Relaxed structures: Pnma SrRuO3(010) on Pm-3m SrTiO3(100)

1 cell of SrRuO3(010) on 2 of SrTiO3(100), with [001] along [011]; the film is strained by −0.2% and −0.9% in the plane and +0.6% along its normal. The learned potential PET-MAD placed the film on the substrate, for up to three pairs of terminations. DFT then relaxed up to 6 Å on each side of the interface, with the rest of the substrate held and the rest of the film rigid, and the same atoms of each slab alone.

The strained slab of Pnma SrRuO3(010) alone (18 O, 6 Ru and 6 Sr atoms), relaxed in r2SCAN+rVV10:
30
Lattice="3.902 3.902 0 -3.902 3.902 0 0 0 24" pbc="T T F"
O -0.047 1.862 7.018
O -1.859 3.951 7.018
Ru -1.973 2.042 7.301
Ru 1.862 1.975 7.301
O 1.783 3.954 7.456
O -0.049 6.024 7.455
Sr -0.085 4.044 9.107
Sr 3.762 3.99 9.107
O 1.689 1.723 9.211
O -1.721 2.215 9.211
O 1.661 3.937 10.91
O -0.033 6.144 10.909
Ru 1.925 1.995 11.166
Ru 1.909 5.881 11.166
O -0.035 1.734 11.383
O -1.732 3.939 11.383
O 2.122 2.213 13.101
Sr 0.044 3.834 13.101
Sr -3.833 3.86 13.101
O 1.691 5.684 13.101
O -0.03 1.756 14.848
O -1.754 3.933 14.848
Ru -1.982 1.983 15.075
Ru 1.92 1.983 15.075
O 1.693 3.935 15.301
O -0.031 6.113 15.301
O 1.719 1.754 17.049
O -1.752 2.184 17.049
Sr -0.105 4.034 17.049
Sr 3.771 4.008 17.049

The interface (48 O, 6 Ru, 16 Sr and 10 Ti atoms), relaxed in r2SCAN+rVV10:
80
Lattice="3.902 3.902 0 -3.902 3.902 0 0 0 43.2" pbc="T T F"
O 1.948 1.948 6.825
O 1.948 5.85 6.825
Sr -3.898 3.904 7.034
Sr 0.004 3.904 7.034
Ti -1.95 1.952 8.726
Ti 1.952 1.952 8.726
O -0.001 1.949 8.771
O -1.952 3.9 8.77
O 1.95 3.9 8.77
O -0.001 5.851 8.771
O 1.95 1.949 10.737
O 1.95 5.851 10.737
Sr -3.9 3.903 10.779
Sr 0.002 3.903 10.779
Ti -1.951 1.951 12.672
O 0 1.951 12.672
Ti 1.951 1.951 12.672
O -1.951 3.902 12.672
O 1.951 3.902 12.672
O 0 5.853 12.672
Sr 0 0 14.623
O -1.951 1.951 14.623
O 1.951 1.951 14.623
Sr 0 3.902 14.623
Ti -1.951 1.951 16.574
O 0 1.951 16.574
Ti 1.951 1.951 16.574
O -1.951 3.902 16.574
O 1.951 3.902 16.574
O 0 5.853 16.574
Sr 0 0 18.525
O -1.951 1.951 18.525
O 1.951 1.951 18.525
Sr 0 3.902 18.525
O 0.004 1.906 20.432
O -1.903 3.9 20.433
Ti -1.957 1.969 20.473
Ti 1.93 1.954 20.472
O 1.917 3.899 20.51
O 0.005 5.889 20.51
Sr -0.013 0.013 22.408
O -1.875 2.02 22.418
Sr -0.015 3.913 22.408
O -2.019 5.779 22.419
O 1.991 3.899 24.26
O 0.005 5.814 24.259
O 0.006 1.986 24.447
Ti 1.93 1.984 24.362
O -1.985 3.897 24.446
Ti 1.918 5.873 24.363
Sr -0.031 0.047 26.275
Sr -0.047 3.934 26.276
O 1.849 5.717 26.3
O -1.813 5.955 26.3
O 0.025 2.205 28.091
O -2.204 3.878 28.091
Ru -1.923 1.928 28.271
Ru -1.927 5.826 28.271
O 2.255 3.877 28.428
O 0.026 5.55 28.429
O -1.75 2.117 30.243
Sr 0.126 3.808 30.22
O -2.116 5.654 30.243
Sr 0.095 7.679 30.22
O 2.201 3.88 31.953
O 0.023 5.604 31.953
Ru -1.929 1.93 32.18
Ru -1.929 5.832 32.18
O 0.022 2.157 32.407
O -2.156 3.881 32.407
Sr -0.052 0.079 34.154
Sr -0.078 3.955 34.154
O 1.772 5.602 34.154
O -1.699 6.033 34.154
O 0.022 2.157 35.902
O -2.156 3.881 35.902
Ru -1.929 1.93 36.129
Ru -1.929 5.832 36.129
O 2.201 3.88 36.355
O 0.023 5.604 36.355

The strained slab of Pnma SrRuO3(010) alone (18 O, 6 Ru and 6 Sr atoms), relaxed in r2SCAN+rVV10:
30
Lattice="3.902 3.902 0 -3.902 3.902 0 0 0 24" pbc="T T F"
O 1.869 5.712 6.939
O -1.809 5.936 6.939
Sr 3.815 3.932 7.129
Sr -0.03 3.99 7.129
O 0.021 2.213 8.771
O -2.212 3.881 8.772
Ru -1.929 1.935 8.919
Ru -1.934 5.831 8.919
O 2.266 3.881 9.086
O 0.021 5.538 9.086
O -1.768 2.108 10.927
Sr 0.117 3.808 10.938
O -2.107 5.671 10.927
Sr 0.095 7.688 10.938
O 2.198 3.882 12.647
O 0.02 5.607 12.647
Ru -1.932 1.932 12.874
Ru -1.932 5.834 12.874
O 0.018 2.16 13.101
O -2.159 3.884 13.101
Sr -0.055 0.081 14.848
Sr -0.081 3.958 14.848
O 1.769 5.604 14.848
O -1.702 6.035 14.848
O 0.018 2.16 16.596
O -2.159 3.884 16.596
Ru -1.932 1.932 16.822
Ru -1.932 5.834 16.822
O 2.198 3.882 17.049
O 0.02 5.607 17.049

The interface (48 O, 6 Ru, 16 Sr and 10 Ti atoms), relaxed in r2SCAN+rVV10:
80
Lattice="3.902 3.902 0 -3.902 3.902 0 0 0 43.2" pbc="T T F"
O 1.948 1.948 6.838
O 1.948 5.85 6.838
Sr -3.898 3.904 7.047
Sr 0.004 3.904 7.047
Ti -1.95 1.952 8.739
Ti 1.952 1.952 8.739
O -0.001 1.949 8.784
O -1.952 3.9 8.784
O 1.95 3.9 8.784
O -0.001 5.851 8.784
O 1.95 1.949 10.75
Sr -3.9 3.903 10.792
Sr 0.002 3.903 10.792
O 1.95 5.851 10.75
Ti -1.951 1.951 12.685
O 0 1.951 12.685
Ti 1.951 1.951 12.685
O -1.951 3.902 12.685
O 1.951 3.902 12.685
O 0 5.853 12.685
Sr 0 0 14.636
O -1.951 1.951 14.636
O 1.951 1.951 14.636
Sr 0 3.902 14.636
Ti -1.951 1.951 16.587
O 0 1.951 16.587
Ti 1.951 1.951 16.587
O -1.951 3.902 16.587
O 1.951 3.902 16.587
O 0 5.853 16.587
Sr 0 0 18.538
O -1.951 1.951 18.538
O 1.951 1.951 18.538
Sr 0 3.902 18.538
O 0.01 1.94 20.463
Ti 1.911 1.96 20.475
O -1.932 3.903 20.498
O 1.951 3.901 20.496
O 0.009 5.861 20.476
Ti 1.913 5.861 20.489
O -1.916 1.955 22.435
O 1.96 1.961 22.43
Sr -0.066 3.905 22.442
Sr 3.843 3.913 22.457
O 0.032 1.999 24.237
O 0.041 5.822 24.179
Ti 1.801 1.963 24.338
O -1.962 3.909 24.447
Ti 1.796 5.856 24.366
O 2.057 3.918 24.45
O -1.727 5.87 26.334
O 0.063 3.771 26.528
Ru -1.882 3.93 26.506
Ru 2.004 3.912 26.507
O 1.845 5.871 26.464
O 0.062 0.146 26.76
Sr 0.005 2.017 28.415
Sr 0.026 5.915 28.364
O 1.869 3.721 28.494
O -1.707 4.068 28.494
O 0.076 0.287 30.24
O 1.743 5.852 30.206
Ru -1.882 3.894 30.438
Ru 2.037 3.906 30.439
O -1.607 5.852 30.635
O 0.076 3.636 30.65
Sr 0.18 1.87 32.385
O -2.101 3.694 32.385
O 2.232 4.125 32.385
Sr 0.154 5.746 32.385
O 0.08 3.668 34.133
O -1.644 5.845 34.133
Ru -1.871 3.895 34.359
Ru 2.031 3.895 34.359
O 0.079 0.221 34.586
O 1.803 5.847 34.586
Sr -0.02 2.018 36.334
O 1.829 3.665 36.334
O -1.641 4.096 36.334
Sr 0.005 5.946 36.334
